Relaxed point defects in ZnCdTeSe (R3m)

Each is one defect in a periodic cell, named by the atoms that it adds and removes. Nearby atoms may have rearranged, and its site needn't be the most stable one. Unless it was free, the lattice is the bulk crystal's, which may come from another functional.

One Se vacancy (Cd12Se11Te12Zn12, charge +2), relaxed in r2SCAN+rVV10:
47
Lattice="-8.5545 2.4695 -7.1312 -2.1386 -8.6432 -7.1312 -10.6932 1.2347 7.1312" pbc="T T T"
Cd -10.645 -3.608 -10.989
Te -12.722 -4.988 -9.759
Te -8.63 -4.984 -9.699
Zn -13.524 -4.577 -7.376
Zn -7.817 -4.507 -7.322
Zn -17.175 -4.95 -7.169
Zn -10.672 -1.188 -7.232
Se -15.084 -6.188 -6.46
Se -6.256 -6.173 -6.479
Se -17.144 -2.49 -6.532
Se -12.875 -2.402 -6.516
Se -8.476 -2.323 -6.472
Se -10.72 1.22 -6.46
Cd -6.286 -6.177 -3.86
Cd -17.221 -2.541 -3.914
Cd -12.974 -2.498 -3.911
Cd -4.35 -2.515 -3.883
Cd -8.488 -2.34 -3.853
Cd -15.065 1.115 -3.909
Cd -10.792 1.184 -3.85
Cd -6.303 1.227 -3.858
Cd -14.954 -6.116 -3.844
Cd -10.579 -6.11 -3.088
Te -8.387 -7.545 -2.674
Te -6.476 -3.737 -2.653
Te -2.156 -3.636 -2.678
Te -10.721 -3.488 -2.678
Te -4.228 -0.053 -2.673
Te -12.89 -0.038 -2.668
Te -15.051 -3.686 -2.63
Te -17.132 -0.088 -2.631
Te -8.545 0.134 -2.629
Zn -8.589 -0.775 -0.249
Zn -12.874 -0.017 -0.076
Zn -4.231 -0.007 -0.092
Zn -14.836 -3.689 -0.018
Zn -10.736 -3.748 -0.043
Zn -6.444 -3.724 -0.037
Zn -0.059 -0.031 -0.01
Zn -17.036 0.111 -0.022
Se -6.383 -1.309 0.615
Se -14.959 -1.225 0.639
Se -12.8 -4.985 0.654
Se -10.767 -1.319 0.667
Se -17.141 2.518 0.654
Cd -10.628 -1.253 3.284
Te -10.734 1.208 4.49

One Se vacancy (Cd12Se11Te12Zn12, charge -2), loosely relaxed in r2SCAN+rVV10:
47
Lattice="-8.5545 2.4695 -7.1312 -2.1386 -8.6432 -7.1312 -10.6932 1.2347 7.1312" pbc="T T T"
Cd -10.841 -3.709 -10.957
Te -8.64 -4.992 -9.752
Te -12.866 -4.942 -9.55
Zn -17.139 -4.932 -7.34
Zn -7.904 -4.565 -7.307
Zn -14.921 -1.205 -7.12
Zn -10.737 -1.192 -7.125
Zn -12.739 -4.89 -6.729
Se -15.13 -6.185 -6.513
Se -17.109 -2.469 -6.522
Se -6.297 -6.169 -6.395
Se -8.488 -2.37 -6.395
Se -12.833 -2.344 -6.41
Se -10.646 1.258 -6.429
Cd -11.157 -6.432 -5.371
Cd -14.917 -6.185 -3.885
Cd -17.173 -2.514 -3.902
Cd -12.697 -2.48 -3.764
Cd -4.274 -2.463 -3.815
Cd -6.5 1.106 -3.836
Cd -10.611 1.283 -3.756
Cd -14.918 1.358 -3.769
Cd -6.494 -6.282 -3.678
Cd -8.687 -2.494 -3.681
Te -8.909 -7.226 -2.825
Te -10.717 -4.101 -2.817
Te -14.985 -3.684 -2.665
Te -17.098 -0.028 -2.672
Te -6.418 -3.709 -2.634
Te -2.102 -3.693 -2.623
Te -12.816 0.014 -2.628
Te -4.255 0.034 -2.626
Te -8.575 -0.032 -2.427
Zn -10.71 -3.721 -0.202
Zn -14.885 -3.719 -0.028
Zn -4.254 -0.059 0.003
Zn -12.843 -0.004 0.003
Zn -17.079 0.078 -0.037
Zn -8.444 0.086 0.388
Se -10.788 -1.354 0.616
Se -12.82 -4.989 0.66
Se -6.302 -1.294 0.717
Se -14.992 -1.247 0.668
Se -17.147 2.5 0.654
Cd -10.673 -1.183 3.246
Te -10.551 1.317 4.348
Zn -10.719 1.217 6.993

One Se vacancy (Cd12Se11Te12Zn12, charge -1, atomic moments summing to 0.5 μB), loosely relaxed in r2SCAN+rVV10:
47
Lattice="-8.5545 2.4695 -7.1312 -2.1386 -8.6432 -7.1312 -10.6932 1.2347 7.1312" pbc="T T T"
Cd -10.788 -3.694 -10.957
Te -8.624 -4.981 -9.721
Te -12.84 -4.948 -9.584
Zn -17.151 -4.908 -7.351
Zn -7.888 -4.551 -7.279
Zn -14.922 -1.205 -7.115
Zn -10.729 -1.213 -7.124
Zn -12.845 -4.942 -6.862
Se -15.104 -6.165 -6.499
Se -17.104 -2.466 -6.528
Se -6.287 -6.163 -6.37
Se -12.829 -2.411 -6.409
Se -8.48 -2.355 -6.372
Se -10.665 1.253 -6.444
Cd -11.166 -6.446 -5.291
Cd -17.173 -2.512 -3.901
Cd -14.935 -6.176 -3.849
Cd -12.705 -2.479 -3.753
Cd -4.265 -2.457 -3.824
Cd -6.46 1.145 -3.835
Cd -14.923 1.346 -3.756
Cd -10.629 1.273 -3.787
Cd -6.496 -6.263 -3.66
Cd -8.668 -2.503 -3.662
Te -8.908 -7.227 -2.848
Te -10.712 -4.102 -2.846
Te -14.987 -3.674 -2.653
Te -17.094 -0.035 -2.657
Te -6.402 -3.701 -2.615
Te -2.11 -3.693 -2.613
Te -12.81 0.018 -2.625
Te -4.26 0.027 -2.61
Te -8.567 -0.009 -2.462
Zn -10.694 -3.753 -0.219
Zn -14.879 -3.711 -0.021
Zn -12.825 0.009 -0.002
Zn -4.282 -0.037 0.014
Zn -17.065 0.081 -0.028
Zn -8.564 0.001 0.257
Se -10.759 -1.349 0.628
Se -12.806 -4.981 0.661
Se -6.369 -1.257 0.721
Se -14.96 -1.231 0.668
Se -17.131 2.509 0.655
Cd -10.674 -1.202 3.28
Te -10.562 1.31 4.356
Zn -10.706 1.222 7.004

One Te vacancy (Cd12Se12Te11Zn12, charge +2), relaxed in r2SCAN+rVV10:
47
Lattice="-8.5545 2.4695 -7.1312 -2.1386 -8.6432 -7.1312 -10.6932 1.2347 7.1312" pbc="T T T"
Cd -10.975 -3.511 -11.176
Te -12.669 -5.057 -9.752
Zn -17.063 -4.964 -7.221
Zn -12.805 -4.882 -7.118
Zn -10.734 -1.281 -7.111
Se -17.133 -2.485 -6.608
Se -14.932 -6.16 -6.535
Se -10.654 -6.153 -6.467
Zn -8.534 -4.925 -6.547
Se -12.868 -2.461 -6.471
Se -10.73 1.213 -6.544
Se -6.413 -6.166 -6.436
Se -8.548 -2.467 -6.437
Cd -16.872 -2.328 -4.076
Cd -6.383 0.899 -4.045
Cd -14.904 -6.224 -3.935
Cd -10.827 1.153 -3.948
Cd -6.277 -6.237 -3.767
Cd -10.618 -6.133 -3.816
Cd -12.962 -2.533 -3.828
Cd -4.239 -2.444 -3.791
Cd -8.547 -2.324 -3.768
Cd -15.096 1.156 -3.827
Te -8.5 -7.462 -2.694
Te -6.422 -3.706 -2.697
Te -10.72 -3.636 -2.688
Te -12.912 -0.041 -2.656
Te -15.133 -3.794 -2.622
Te -2.063 -3.721 -2.616
Te -17.276 -0.09 -2.627
Te -4.251 0.077 -2.611
Te -8.568 0.194 -2.622
Zn -6.407 -3.693 -0.096
Zn -10.689 -3.648 -0.082
Zn -14.989 -3.639 0.001
Zn -17.067 -0.046 -0.007
Zn -12.808 0.02 -0.046
Zn -8.492 -0.003 0.013
Zn -4.342 -0.008 0.026
Zn -0.052 -0.029 -0.048
Se -12.826 -4.937 0.548
Se -17.109 2.474 0.547
Se -10.67 -1.202 0.592
Se -6.426 -1.261 0.666
Se -14.941 -1.214 0.686
Cd -10.71 -1.154 3.192
Te -10.648 1.255 4.468

One Cd vacancy (Cd11Se12Te12Zn12, charge -2), loosely relaxed in r2SCAN+rVV10:
47
Lattice="-8.5545 2.4695 -7.1312 -2.1386 -8.6432 -7.1312 -10.6932 1.2347 7.1312" pbc="T T T"
Cd -10.722 -3.704 -11.019
Te -8.586 -4.963 -9.791
Te -12.883 -4.913 -9.774
Zn -17.03 -4.953 -7.327
Zn -12.694 -5.006 -7.127
Zn -8.677 -5.008 -7.132
Zn -10.692 -1.269 -7.13
Se -14.939 -6.174 -6.491
Se -6.444 -6.167 -6.46
Se -17.088 -2.467 -6.502
Se -8.555 -2.496 -6.455
Se -10.707 1.22 -6.488
Se -12.818 -2.486 -6.446
Se -10.686 -6.181 -6.283
Cd -17.119 -2.483 -3.881
Cd -4.25 -2.456 -3.853
Cd -6.428 1.203 -3.896
Cd -14.84 -6.236 -3.822
Cd -6.575 -6.23 -3.788
Cd -12.665 -2.55 -3.768
Cd -8.685 -2.591 -3.782
Cd -10.665 1.248 -3.84
Cd -14.95 1.405 -3.764
Te -8.881 -7.207 -2.744
Te -10.684 -4.106 -2.735
Te -14.974 -3.704 -2.668
Te -17.108 -0.014 -2.666
Te -12.842 -0.017 -2.679
Te -6.39 -3.695 -2.639
Te -2.095 -3.7 -2.648
Te -8.554 -0.066 -2.646
Te -4.252 0.03 -2.647
Zn -10.684 -3.649 -0.185
Zn -14.982 -3.72 -0.038
Zn -6.396 -3.691 0.002
Zn -17.124 0 -0.033
Zn -12.788 0.019 -0.043
Zn -4.3 0.009 0.001
Zn -8.549 0.138 -0.001
Se -12.843 -4.937 0.623
Se -14.961 -1.236 0.641
Se -10.681 -1.22 0.639
Se -17.118 2.46 0.614
Se -6.418 -1.212 0.688
Cd -10.675 -1.099 3.308
Te -10.441 1.377 4.381
Zn -10.744 1.206 6.94

One Cd vacancy (Cd11Se12Te12Zn12, charge -1, atomic moments summing to 0.6 μB), loosely relaxed in r2SCAN+rVV10:
47
Lattice="-8.5545 2.4695 -7.1312 -2.1386 -8.6432 -7.1312 -10.6932 1.2347 7.1312" pbc="T T T"
Cd -10.724 -3.655 -10.982
Te -8.608 -4.977 -9.795
Te -12.919 -4.877 -9.79
Zn -17.061 -4.953 -7.301
Zn -12.697 -4.994 -7.15
Zn -4.294 -4.963 -7.159
Zn -6.438 -1.243 -7.154
Zn -8.688 -5.02 -7.143
Zn -10.683 -1.25 -7.129
Zn -14.943 -1.217 -7.113
Se -14.943 -6.165 -6.511
Se -6.456 -6.173 -6.473
Se -17.09 -2.46 -6.504
Se -12.806 -2.472 -6.455
Se -8.565 -2.508 -6.472
Se -10.669 1.243 -6.485
Se -10.701 -6.187 -6.3
Cd -14.822 -6.158 -3.861
Cd -17.149 -2.494 -3.888
Cd -4.304 -2.491 -3.875
Cd -6.387 1.174 -3.856
Cd -6.632 -6.25 -3.821
Cd -8.725 -2.637 -3.824
Cd -12.677 -2.518 -3.782
Cd -10.607 1.275 -3.83
Cd -14.925 1.383 -3.779
Te -8.969 -7.247 -2.732
Te -10.759 -4.157 -2.724
Te -14.978 -3.675 -2.663
Te -2.089 -3.615 -2.655
Te -8.537 -0.125 -2.656
Te -17.08 -0.025 -2.658
Te -12.807 0.004 -2.681
Te -4.177 -0.009 -2.658
Te -6.446 -3.727 -2.64
Zn -10.687 -3.658 -0.164
Zn -12.797 0.016 -0.041
Zn -4.284 0.009 -0.003
Zn -8.54 0.133 -0.016
Se -14.969 -1.243 0.631
Se -10.677 -1.222 0.625
Se -17.106 2.451 0.645
Se -12.841 -4.922 0.652
Se -6.401 -1.21 0.679
Cd -10.595 -1.118 3.274
Te -10.41 1.397 4.422
Zn -10.689 1.242 7.048

One interstitial Se atom (Cd12Se13Te12Zn12, charge -2), relaxed in r2SCAN+rVV10:
49
Lattice="-8.5545 2.4695 -7.1312 -2.1386 -8.6432 -7.1312 -10.6932 1.2347 7.1312" pbc="T T T"
Cd -10.683 -3.679 -11.018
Te -12.825 -5 -9.911
Te -8.544 -4.978 -9.863
Zn -7.22 -0.797 -7.3
Zn -12.845 -4.995 -7.232
Zn -8.55 -5.045 -7.227
Zn -16.744 -4.773 -7.223
Zn -10.908 -1.058 -7.16
Se -10.728 -6.212 -6.621
Se -6.407 -6.188 -6.584
Se -12.974 -2.615 -6.554
Se -9.072 0.596 -6.617
Se -14.864 -6.251 -6.513
Se -8.74 -2.735 -6.54
Se -17.064 -2.363 -6.489
Se -12.316 0.705 -6.018
Cd -10.554 1.251 -4.201
Cd -10.6 -6.115 -4.01
Cd -6.363 -6.123 -3.962
Cd -8.518 -2.476 -3.962
Cd -14.751 1.231 -3.965
Cd -6.349 1.215 -4.011
Cd -14.939 -6.118 -3.893
Cd -4.232 -2.493 -3.913
Cd -12.821 -2.339 -3.923
Cd -17.126 -2.399 -3.84
Te -8.545 0.011 -2.763
Te -8.483 -7.375 -2.744
Te -14.947 -3.657 -2.69
Te -10.689 -3.675 -2.707
Te -6.396 -3.682 -2.668
Te -2.107 -3.692 -2.659
Te -4.243 -0.007 -2.687
Te -16.985 0.061 -2.596
Te -12.715 0.036 -2.518
Zn -12.263 -7.241 -0.182
Zn -8.884 0.013 -0.156
Zn -14.911 -3.661 -0.06
Zn -10.66 -3.67 -0.077
Zn -4.681 0.057 -0.103
Zn -6.445 -3.577 -0.03
Zn -13.017 -0.189 0.015
Se -12.751 -4.909 0.601
Se -15.094 -1.305 0.64
Se -6.887 -1.129 0.583
Se -16.594 2.693 0.56
Se -10.835 -1.272 0.676
Cd -10.588 -1.247 3.298
Te -10.598 1.306 4.35

One interstitial Se atom (Cd12Se13Te12Zn12, charge -1, atomic moments summing to 0.7 μB), loosely relaxed in r2SCAN+rVV10:
49
Lattice="-8.5545 2.4695 -7.1312 -2.1386 -8.6432 -7.1312 -10.6932 1.2347 7.1312" pbc="T T T"
Cd -10.652 -3.638 -11.024
Te -12.808 -4.968 -9.917
Te -8.562 -4.985 -9.863
Zn -12.813 -5.084 -7.269
Zn -7.365 -0.654 -7.33
Zn -8.543 -5.011 -7.235
Zn -16.718 -4.766 -7.249
Zn -10.972 -1.509 -7.185
Se -10.675 -6.218 -6.592
Se -6.39 -6.175 -6.608
Se -13.047 -2.702 -6.535
Se -8.785 -2.648 -6.526
Se -17.058 -2.367 -6.492
Se -9.012 0.867 -6.352
Se -11.821 0.724 -6.326
Cd -6.49 1.246 -4.094
Cd -10.671 -6.128 -3.984
Cd -6.353 -6.127 -3.994
Cd -14.996 -6.175 -3.913
Cd -12.844 -2.471 -3.917
Cd -4.242 -2.484 -3.936
Cd -17.131 -2.434 -3.85
Cd -8.534 -2.445 -3.92
Cd -10.781 1.163 -3.91
Cd -14.959 1.292 -3.847
Te -4.359 0.017 -2.773
Te -8.493 -7.31 -2.744
Te -14.986 -3.718 -2.693
Te -10.681 -3.684 -2.697
Te -6.4 -3.687 -2.697
Te -8.569 0.011 -2.681
Te -2.127 -3.66 -2.641
Te -17.098 0.018 -2.555
Te -12.899 -0.047 -2.604
Zn -12.224 -7.094 -0.176
Zn -4.579 0.061 -0.174
Zn -14.879 -3.628 -0.071
Zn -10.627 -3.615 -0.073
Zn -6.444 -3.635 -0.07
Zn -8.679 -0.024 -0.084
Zn -12.945 -0.152 0.001
Se -16.598 2.699 0.494
Se -12.713 -4.813 0.605
Se -15.019 -1.284 0.617
Se -10.744 -1.22 0.647
Se -12.716 2.37 0.59
Se -6.638 -1.206 0.651
Cd -10.623 -1.226 3.273
Te -10.654 1.301 4.391

One interstitial Te atom (Cd12Se12Te13Zn12, charge -2), relaxed in r2SCAN+rVV10:
49
Lattice="-8.5545 2.4695 -7.1312 -2.1386 -8.6432 -7.1312 -10.6932 1.2347 7.1312" pbc="T T T"
Cd -10.629 -3.71 -10.999
Te -12.842 -4.855 -9.786
Te -8.481 -4.92 -9.83
Zn -10.188 -0.85 -7.387
Zn -12.972 -5.35 -7.209
Zn -16.979 -5.076 -7.189
Zn -8.45 -4.921 -7.209
Zn -4.564 -4.955 -6.967
Se -10.673 -6.132 -6.601
Se -8.451 -2.415 -6.587
Te -12.69 -0.891 -6.646
Se -10.242 1.532 -6.599
Se -17.22 -2.508 -6.488
Se -6.542 -6.237 -6.409
Se -13.97 -3.78 -5.777
Cd -14.714 -5.792 -4.071
Cd -10.643 -6.153 -3.99
Cd -8.574 -2.389 -3.972
Cd -14.949 1.295 -3.968
Cd -10.717 1.375 -4.037
Cd -12.74 -2.463 -3.936
Cd -6.425 -6.024 -3.834
Cd -16.945 -2.464 -3.843
Cd -4.219 -2.251 -3.761
Cd -6.33 1.192 -3.835
Te -2.007 -3.626 -2.839
Te -12.813 0.015 -2.78
Te -8.611 0.092 -2.774
Te -8.528 -7.37 -2.672
Te -10.63 -3.705 -2.698
Te -6.444 -3.542 -2.697
Te -17.1 0.072 -2.711
Te -4.062 0.231 -2.618
Te -14.917 -3.568 -2.347
Zn -4.29 -0.905 -0.287
Zn -13.027 -0.315 -0.194
Zn -8.737 0.121 -0.151
Zn -12.513 -7.166 -0.074
Zn -6.729 -3.571 -0.061
Zn -17.034 0.049 -0.078
Zn -10.7 -3.692 -0.038
Se -10.768 -1.235 0.482
Se -13 1.972 0.521
Se -12.818 -4.8 0.648
Se -6.79 -1.093 0.578
Se -16.989 2.494 0.644
Se -15.088 -1.297 0.747
Cd -10.602 -1.092 3.085
Te -10.65 1.337 4.396

One interstitial Te atom (Cd12Se12Te13Zn12, charge -1, atomic moments summing to 0.7 μB), relaxed in r2SCAN+rVV10:
49
Lattice="-8.5545 2.4695 -7.1312 -2.1386 -8.6432 -7.1312 -10.6932 1.2347 7.1312" pbc="T T T"
Cd -10.681 -3.707 -11.026
Te -12.835 -5.005 -9.89
Te -8.538 -4.933 -9.828
Zn -12.923 -5.216 -7.292
Zn -10.08 -0.863 -7.347
Zn -8.444 -4.954 -7.215
Zn -17.027 -4.936 -7.176
Zn -4.442 -5.01 -7.12
Se -10.68 -6.103 -6.596
Se -10.193 1.594 -6.631
Se -6.472 -6.308 -6.501
Se -17.352 -2.451 -6.537
Se -8.373 -2.455 -6.531
Te -12.462 -0.718 -6.401
Se -13.906 -3.288 -6.233
Cd -10.75 1.175 -4.082
Cd -10.637 -6.106 -3.984
Cd -6.422 -6.168 -3.898
Cd -14.948 -6.129 -3.854
Cd -17.096 -2.448 -3.923
Cd -12.897 -2.449 -3.878
Cd -8.489 -2.429 -3.898
Cd -6.396 1.225 -3.875
Cd -14.965 1.264 -3.93
Cd -4.249 -2.448 -3.808
Te -2.012 -3.666 -2.772
Te -10.694 -3.642 -2.76
Te -8.565 -7.387 -2.673
Te -17.09 0.018 -2.684
Te -8.604 0.054 -2.743
Te -15.031 -3.691 -2.574
Te -6.405 -3.716 -2.648
Te -12.869 0.036 -2.621
Te -4.263 0.007 -2.618
Zn -12.435 -7.136 -0.122
Zn -10.781 -3.583 -0.115
Zn -4.254 -0.527 -0.054
Zn -16.991 0.017 -0.063
Zn -8.682 0.11 -0.109
Zn -6.67 -3.7 -0.041
Zn -12.972 -0.108 -0.034
Se -10.748 -1.161 0.538
Se -12.83 -4.778 0.608
Se -6.735 -1.173 0.597
Se -16.961 2.485 0.624
Se -15.019 -1.323 0.691
Se -12.928 2.257 0.656
Cd -10.595 -1.162 3.137
Te -10.604 1.298 4.387

Se in place of one Cd atom (Cd11Se13Te12Zn12, charge +2), relaxed in r2SCAN+rVV10:
48
Lattice="-8.5545 2.4695 -7.1312 -2.1386 -8.6432 -7.1312 -10.6932 1.2347 7.1312" pbc="T T T"
Zn -10.652 -6.147 -14.072
Cd -10.764 -3.642 -10.932
Te -8.633 -4.988 -9.847
Te -12.954 -4.901 -9.807
Zn -8.607 -4.966 -7.238
Zn -12.783 -4.94 -7.187
Zn -10.667 -1.214 -7.166
Zn -17.132 -4.931 -6.978
Se -10.703 -6.189 -6.591
Se -6.446 -6.161 -6.564
Se -8.557 -2.496 -6.563
Se -14.959 -6.173 -6.542
Se -17.098 -2.464 -6.471
Se -12.804 -2.465 -6.526
Se -10.654 1.251 -6.495
Cd -6.475 -6.101 -3.976
Cd -8.503 -2.565 -3.976
Cd -14.959 -6.101 -3.94
Cd -4.296 -2.489 -3.901
Cd -12.876 -2.439 -3.922
Cd -14.965 1.168 -3.927
Cd -10.598 1.289 -3.874
Cd -17.158 -2.503 -3.835
Cd -6.393 1.134 -3.8
Se -10.738 -6.199 -3.497
Te -14.961 -3.687 -2.657
Te -2.103 -3.607 -2.661
Te -8.583 -0.135 -2.676
Te -17.087 -0.008 -2.656
Te -12.781 0.026 -2.681
Te -4.174 -0.03 -2.656
Te -8.583 -7.42 -2.578
Te -10.703 -3.725 -2.576
Te -6.416 -3.716 -2.634
Zn -8.521 0.03 -0.057
Zn -14.989 -3.695 -0.032
Zn -6.381 -3.69 -0.004
Zn -17.112 -0.015 -0.031
Zn -12.85 -0.018 -0.036
Zn -4.237 0.014 -0.028
Zn -10.698 -3.728 0.152
Se -14.977 -1.239 0.612
Se -10.683 -1.233 0.591
Se -6.386 -1.218 0.602
Se -12.849 -4.915 0.684
Se -17.1 2.448 0.683
Cd -10.618 -1.259 3.193
Te -10.703 1.23 4.592

Se in place of one Cd atom (Cd11Se13Te12Zn12, charge +1, atomic moments summing to 0.6 μB), relaxed in r2SCAN+rVV10:
48
Lattice="-8.5545 2.4695 -7.1312 -2.1386 -8.6432 -7.1312 -10.6932 1.2347 7.1312" pbc="T T T"
Zn -10.699 -6.183 -14.121
Cd -10.751 -3.687 -10.976
Te -8.591 -4.97 -9.875
Te -12.946 -4.899 -9.815
Zn -8.664 -5.009 -7.261
Zn -12.72 -4.982 -7.192
Zn -10.684 -1.213 -7.161
Zn -17.079 -4.947 -7.042
Se -6.442 -6.163 -6.603
Se -8.557 -2.502 -6.602
Se -14.927 -6.183 -6.522
Se -10.686 -6.174 -6.497
Se -17.097 -2.464 -6.497
Se -12.81 -2.475 -6.538
Se -10.704 1.229 -6.441
Cd -6.437 -6.075 -4.021
Cd -8.474 -2.546 -4.022
Cd -14.988 -6.111 -3.931
Cd -17.124 -2.479 -3.869
Cd -12.848 -2.465 -3.933
Cd -4.269 -2.473 -3.892
Cd -14.97 1.209 -3.934
Cd -6.425 1.162 -3.849
Cd -10.649 1.259 -3.816
Se -10.756 -6.212 -3.073
Te -14.955 -3.688 -2.669
Te -6.405 -3.704 -2.653
Te -2.115 -3.668 -2.664
Te -8.577 -0.127 -2.686
Te -17.086 0.002 -2.666
Te -12.83 -0.005 -2.661
Te -4.231 -0.008 -2.665
Te -8.457 -7.422 -2.577
Te -10.653 -3.619 -2.575
Zn -8.528 0.114 -0.063
Zn -14.97 -3.703 -0.041
Zn -6.39 -3.694 -0.015
Zn -17.109 -0.006 -0.038
Zn -12.839 -0.012 -0.018
Zn -4.256 -0.003 -0.032
Zn -10.688 -3.674 0.09
Se -12.83 -4.925 0.644
Se -14.976 -1.242 0.619
Se -10.675 -1.196 0.611
Se -6.405 -1.217 0.593
Se -17.093 2.458 0.642
Cd -10.641 -1.274 3.204
Te -10.859 1.144 4.623

Te in place of one Cd atom (Cd11Se12Te13Zn12, charge +2), loosely relaxed in r2SCAN+rVV10:
48
Lattice="-8.5545 2.4695 -7.1312 -2.1386 -8.6432 -7.1312 -10.6932 1.2347 7.1312" pbc="T T T"
Zn -10.662 -6.159 -14.032
Cd -10.748 -3.662 -10.932
Te -8.581 -4.959 -9.875
Te -12.94 -4.912 -9.823
Zn -8.557 -4.951 -7.276
Zn -12.81 -4.924 -7.213
Zn -10.668 -1.213 -7.164
Zn -17.131 -4.933 -6.956
Se -10.687 -6.177 -6.732
Se -6.431 -6.164 -6.572
Se -8.551 -2.495 -6.574
Se -14.953 -6.171 -6.511
Se -17.092 -2.46 -6.476
Se -12.806 -2.464 -6.527
Se -10.673 1.241 -6.472
Cd -6.437 -6.098 -3.988
Cd -8.489 -2.533 -3.991
Cd -14.993 -6.122 -3.91
Cd -4.308 -2.493 -3.895
Cd -12.877 -2.433 -3.927
Cd -14.965 1.166 -3.93
Cd -10.647 1.262 -3.856
Cd -17.102 -2.473 -3.845
Cd -6.403 1.159 -3.796
Te -10.746 -6.209 -3.607
Te -14.943 -3.7 -2.651
Te -2.133 -3.637 -2.654
Te -8.586 -0.116 -2.693
Te -17.09 0.01 -2.65
Te -12.81 0.013 -2.653
Te -6.435 -3.721 -2.642
Te -4.213 -0.038 -2.649
Te -8.498 -7.454 -2.543
Te -10.695 -3.636 -2.543
Zn -8.523 0.002 -0.082
Zn -14.978 -3.687 -0.027
Zn -6.385 -3.693 -0.013
Zn -17.104 -0.01 -0.027
Zn -12.845 -0.013 -0.011
Zn -4.24 0.008 -0.029
Zn -10.699 -3.723 0.177
Se -14.975 -1.236 0.621
Se -10.68 -1.225 0.619
Se -6.391 -1.221 0.602
Se -12.845 -4.92 0.687
Se -17.099 2.448 0.69
Cd -10.653 -1.279 3.22
Te -10.79 1.181 4.658

Te in place of one Cd atom (Cd11Se12Te13Zn12, charge +1, atomic moments summing to 0.6 μB), loosely relaxed in r2SCAN+rVV10:
48
Lattice="-8.5545 2.4695 -7.1312 -2.1386 -8.6432 -7.1312 -10.6932 1.2347 7.1312" pbc="T T T"
Cd -10.745 -3.722 -10.985
Te -8.547 -4.938 -9.899
Te -12.937 -4.914 -9.824
Zn -8.621 -4.977 -7.295
Zn -12.723 -4.971 -7.206
Zn -10.686 -1.21 -7.16
Zn -17.067 -4.947 -7.031
Zn -8.576 2.454 -6.954
Se -10.656 -6.162 -6.598
Se -6.428 -6.161 -6.614
Se -8.547 -2.488 -6.61
Se -14.912 -6.181 -6.499
Se -17.092 -2.46 -6.507
Se -12.811 -2.477 -6.543
Se -10.725 1.214 -6.406
Cd -6.395 -6.061 -4.04
Cd -8.44 -2.51 -4.037
Cd -15.038 -6.124 -3.913
Cd -17.077 -2.453 -3.882
Cd -12.85 -2.466 -3.946
Cd -4.267 -2.472 -3.884
Cd -14.972 1.205 -3.945
Cd -6.454 1.194 -3.856
Cd -10.706 1.228 -3.787
Te -10.793 -6.233 -3.118
Te -14.938 -3.702 -2.664
Te -6.413 -3.708 -2.655
Te -2.142 -3.714 -2.661
Te -8.586 -0.106 -2.694
Te -17.087 0.02 -2.658
Te -4.291 -0.011 -2.661
Te -8.345 -7.468 -2.559
Te -10.633 -3.495 -2.555
Te -12.869 -0.029 -2.64
Zn -8.51 0.098 -0.077
Zn -14.955 -3.7 -0.036
Zn -6.39 -3.698 -0.021
Zn -17.095 0.002 -0.029
Zn -12.84 -0.005 -0.005
Zn -4.249 -0.009 -0.032
Zn -10.682 -3.657 0.104
Se -12.817 -4.926 0.64
Se -14.972 -1.243 0.629
Se -10.669 -1.176 0.631
Se -6.399 -1.223 0.589
Se -17.091 2.469 0.638
Cd -10.671 -1.315 3.217
Te -11.018 1.048 4.689

Te in place of one Zn atom (Cd12Se12Te13Zn11, charge +2), relaxed in r2SCAN+rVV10:
48
Lattice="-8.5545 2.4695 -7.1312 -2.1386 -8.6432 -7.1312 -10.6932 1.2347 7.1312" pbc="T T T"
Te -10.658 -6.164 -14.152
Cd -10.682 -3.666 -10.951
Te -12.836 -4.937 -9.812
Te -8.552 -4.935 -9.796
Zn -12.793 -4.958 -7.186
Zn -16.893 -4.851 -7.187
Zn -8.57 -4.943 -7.172
Zn -4.415 -4.878 -7.179
Zn -10.761 -1.391 -7.178
Zn -6.439 -1.379 -7.178
Se -14.898 -6.194 -6.46
Se -10.694 -6.175 -6.477
Se -6.459 -6.178 -6.496
Se -12.875 -2.527 -6.499
Se -8.592 -2.493 -6.497
Se -17.062 -2.447 -6.471
Se -11.019 1.06 -6.471
Cd -6.424 -6.175 -3.872
Cd -15.094 -6.095 -3.855
Cd -10.548 -6.096 -3.87
Cd -8.571 -2.471 -3.873
Cd -4.372 -2.519 -3.885
Cd -12.824 -2.432 -3.893
Cd -14.936 1.217 -3.895
Cd -17.096 -2.468 -3.848
Cd -10.724 1.228 -3.845
Cd -6.378 1.231 -3.821
Te -2.198 -3.66 -2.651
Te -4.271 -0.064 -2.652
Te -8.559 0.005 -2.689
Te -8.538 -7.451 -2.641
Te -14.942 -3.682 -2.639
Te -10.724 -3.679 -2.641
Te -6.473 -3.731 -2.641
Te -17.075 0.005 -2.64
Te -12.843 -0.007 -2.626
Zn -10.515 -3.577 -0.056
Zn -8.555 0.044 -0.064
Zn -4.459 0.042 -0.051
Zn -6.399 -3.692 -0.032
Zn -12.836 -0.008 -0.021
Se -14.988 -1.243 0.643
Se -6.489 -1.235 0.631
Se -12.774 -4.629 0.659
Se -10.675 -1.17 0.663
Se -16.813 2.36 0.655
Cd -10.686 -1.4 3.263
Te -10.685 1.227 4.499
